Relaxed surfaces of BaSrAuP (F-43m)

Miller indices refer to the conventional cell with roughly a = 7.6 Å. A slab's termination, or an adsorbate's site, needn't be the most stable one. Unless it was free, the lattice is the bulk crystal's, which may come from another functional.

A (111) slab (8 Au, 8 Ba, 8 P and 8 Sr atoms), relaxed in r2SCAN+rVV10 with the first 18 atoms held:
32
Lattice="5.4144 0 0 0 9.3781 0 0 0 33.4834" pbc="T T F"
Au 0 3.126 12.321
Au 2.707 7.815 12.321
Ba 2.707 1.563 13.426
Ba 0 6.252 13.426
P 0 0 14.531
P 2.707 4.689 14.531
Sr 0 3.126 15.636
Sr 2.707 7.815 15.636
Au 2.707 1.563 16.742
Au 0 6.252 16.742
Ba 0 0 17.847
Ba 2.707 4.689 17.847
P 0 3.126 18.952
P 2.707 7.815 18.952
Sr 2.707 1.563 20.057
Sr 0 6.252 20.057
Au 0 0 21.163
Au 2.707 4.689 21.163
Au 0 9.35 7.948
Ba 2.707 7.902 8.919
Ba 0 3.033 8.982
P 0 6.141 10.095
P 2.707 1.654 10.169
Sr 0 9.366 11.215
Sr 2.707 4.696 11.322
Ba 0 3.087 22.252
Ba 2.707 7.867 22.26
P 0 6.185 23.32
P 2.707 1.662 23.47
Sr 2.707 4.872 24.365
Sr 0 9.168 24.526
Au 2.707 7.813 25.528

A (110) slab (6 Au, 6 Ba, 6 P and 6 Sr atoms), relaxed in r2SCAN+rVV10:
24
Lattice="5.4144 0 0 0 7.6571 0 0 0 29.3361" pbc="T T F"
Ba 2.707 5.685 7.762
Au 0 0.087 7.892
Sr 2.707 1.981 8.042
P 0 3.802 8.051
Au 2.707 3.887 10.546
Sr 0 5.767 10.548
P 2.707 7.602 10.498
Ba 0 1.907 10.663
Sr 2.707 1.893 13.302
Ba 2.707 5.721 13.28
P 0 3.811 13.361
Au 0 7.628 13.35
Au 2.707 3.799 15.986
Sr 0 5.721 16.034
P 2.707 7.64 15.975
Ba 0 1.892 16.056
Ba 2.707 5.735 18.673
Au 0 0.059 18.791
Sr 2.707 1.938 18.788
P 0 3.774 18.838
Sr 0 5.809 21.294
P 2.707 7.631 21.285
Au 2.707 3.916 21.444
Ba 0 1.856 21.574

A (111) slab (4 Au, 4 Ba, 4 P and 4 Sr atoms), relaxed in r2SCAN+rVV10 with the first 8 atoms held:
16
Lattice="5.4144 0 0 -2.7072 4.689 0 0 0 32.3782" pbc="T T F"
Ba 2.707 1.563 12.321
P 0 0 13.426
Sr 0 3.126 14.531
Au 2.707 1.563 15.636
Ba 0 0 16.742
P 0 3.126 17.847
Sr 2.707 1.563 18.952
Au 0 0 20.057
Ba 0 3.126 7.842
P 2.707 1.563 8.851
Sr 0 0 10.232
Au 0 3.126 11.115
Ba 0 3.126 21.234
P 2.707 1.563 22.153
Sr 0 0 23.549
Au 0 3.126 24.406

A (331) slab (14 Au, 14 Ba, 14 P and 14 Sr atoms), relaxed in r2SCAN+rVV10 with the first 22 atoms held:
56
Lattice="10.8288 0 0 2.7072 11.8005 0 0 0 28.0967" pbc="T T F"
Ba 2.707 6.832 11.853
Ba 8.122 6.832 11.853
P 5.414 4.969 12.292
P 10.829 4.969 12.292
Sr 2.707 3.105 12.731
Sr 8.122 3.105 12.731
Au 5.414 1.242 13.17
Au 10.829 1.242 13.17
Ba 5.414 11.179 13.609
Ba 10.829 11.179 13.609
P 2.707 9.316 14.048
P 8.122 9.316 14.048
Sr 5.414 7.453 14.488
Sr 10.829 7.453 14.488
Au 2.707 5.59 14.927
Au 8.122 5.59 14.927
Ba 5.414 3.726 15.366
Ba 10.829 3.726 15.366
P 2.707 1.863 15.805
P 8.122 1.863 15.805
Sr 0 0 16.244
Sr 5.414 0 16.244
Au 10.828 0.079 7.774
Ba 5.338 10.125 8.306
Ba 10.904 10.125 8.31
P 2.707 8.2 8.926
P 8.123 8.331 8.89
Sr 5.423 6.441 9.3
Sr 10.819 6.431 9.299
Au 8.119 4.441 9.646
Au 2.71 4.454 9.645
Ba 10.841 2.371 9.974
Ba 5.404 2.421 10.072
P 2.784 0.562 10.592
P 8.045 0.58 10.59
Sr 2.705 10.56 11.028
Sr 8.123 10.507 11.121
Au 5.396 8.767 11.357
Au 10.845 8.761 11.359
Au 5.428 10.001 16.719
Au 10.817 10.01 16.72
Ba 2.704 8.116 16.998
Ba 8.127 8.072 17.023
P 5.341 6.239 17.487
P 10.906 6.218 17.498
Sr 2.723 4.422 17.866
Sr 8.101 4.525 18.028
Au 5.405 2.5 18.417
Au 10.835 2.531 18.411
Ba 2.681 0.483 19.009
Ba 8.147 0.503 19.005
P 8.125 10.455 19.157
P 2.703 10.296 19.268
Sr 5.548 8.513 19.569
Sr 10.7 8.518 19.569
Au 8.124 6.8 20.151

A (321) slab (11 Au, 11 Ba, 11 P and 11 Sr atoms), relaxed in r2SCAN+rVV10 with the first 12 atoms held:
44
Lattice="9.3781 0 0 3.126 11.6965 0 0 0 26.0323" pbc="T T F"
Au 1.563 0.835 11.993
Sr 9.378 3.76 11.993
P 7.815 6.684 11.993
Ba 6.252 9.608 11.993
Ba 7.815 0.418 13.016
Au 6.252 3.342 13.016
Sr 4.689 6.266 13.016
P 3.126 9.19 13.016
P 4.689 0 14.039
Ba 3.126 2.924 14.039
Au 1.563 5.848 14.039
Sr 9.378 8.772 14.039
Au 4.279 3.563 7.248
Sr 2.697 6.259 7.844
Ba 9.28 11.682 7.812
P 10.651 8.841 8.202
Ba 1.673 2.209 8.85
Au 9.362 5.16 8.954
Sr 7.822 8.193 8.99
P 6.383 11.081 9.052
Ba 6.208 4.433 9.808
Sr 3.3 10.409 9.816
Au 4.783 7.402 9.886
P 7.874 1.644 9.952
Au 9.503 10.133 10.769
P 3.124 4.211 10.924
Ba 10.883 7.173 11.087
Sr 4.7 1.159 11.161
Ba 7.804 5.43 14.956
Sr 4.809 11.233 14.992
P 9.418 2.419 15.197
Au 6.21 8.362 15.157
Sr 6.24 2.308 16.092
P 4.605 5.075 16.067
Au 10.912 11.146 16.098
Ba 2.964 8.049 16.217
Sr 1.498 4.594 16.999
P 9.255 7.352 16.975
Au 3.191 1.731 17.097
Ba 7.933 10.328 17.207
P 4.995 9.716 17.858
Sr 6.339 6.839 17.968
Au 8.007 3.841 18.186
Ba 0.384 0.707 18.26
